Relaxed crystal structures

AuIn2 (Fm-3m), relaxed in r2SCAN:
{"group": "Fm-3m", "cell": {"a": 6.571}, "sites": [["Au", "4a", 0, 0, 0], ["In", "8c", 0.25, 0.25, 0.25]]}

Rh2As (Fm-3m), relaxed in r2SCAN:
{"group": "Fm-3m", "cell": {"a": 5.692}, "sites": [["Rh", "8c", 0.25, 0.25, 0.25], ["As", "4a", 0, 0, 0]]}

Sr2Rh (Fm-3m), relaxed in r2SCAN:
{"group": "Fm-3m", "cell": {"a": 7.287}, "sites": [["Sr", "8c", 0.25, 0.25, 0.25], ["Rh", "4a", 0, 0, 0]]}

AuGa2 (Fm-3m), relaxed in r2SCAN:
{"group": "Fm-3m", "cell": {"a": 6.099}, "sites": [["Au", "4a", 0, 0, 0], ["Ga", "8c", 0.25, 0.25, 0.25]]}

PaO2 (Fm-3m), relaxed in r2SCAN:
{"group": "Fm-3m", "cell": {"a": 5.437}, "sites": [["Pa", "4a", 0, 0, 0], ["O", "8c", 0.25, 0.25, 0.25]]}

PtIn2 (Fm-3m), relaxed in r2SCAN:
{"group": "Fm-3m", "cell": {"a": 6.404}, "sites": [["Pt", "4a", 0, 0, 0], ["In", "8c", 0.25, 0.25, 0.25]]}

PtAl2 (Fm-3m), relaxed in r2SCAN:
{"group": "Fm-3m", "cell": {"a": 5.904}, "sites": [["Pt", "4a", 0, 0, 0], ["Al", "8c", 0.25, 0.25, 0.25]]}
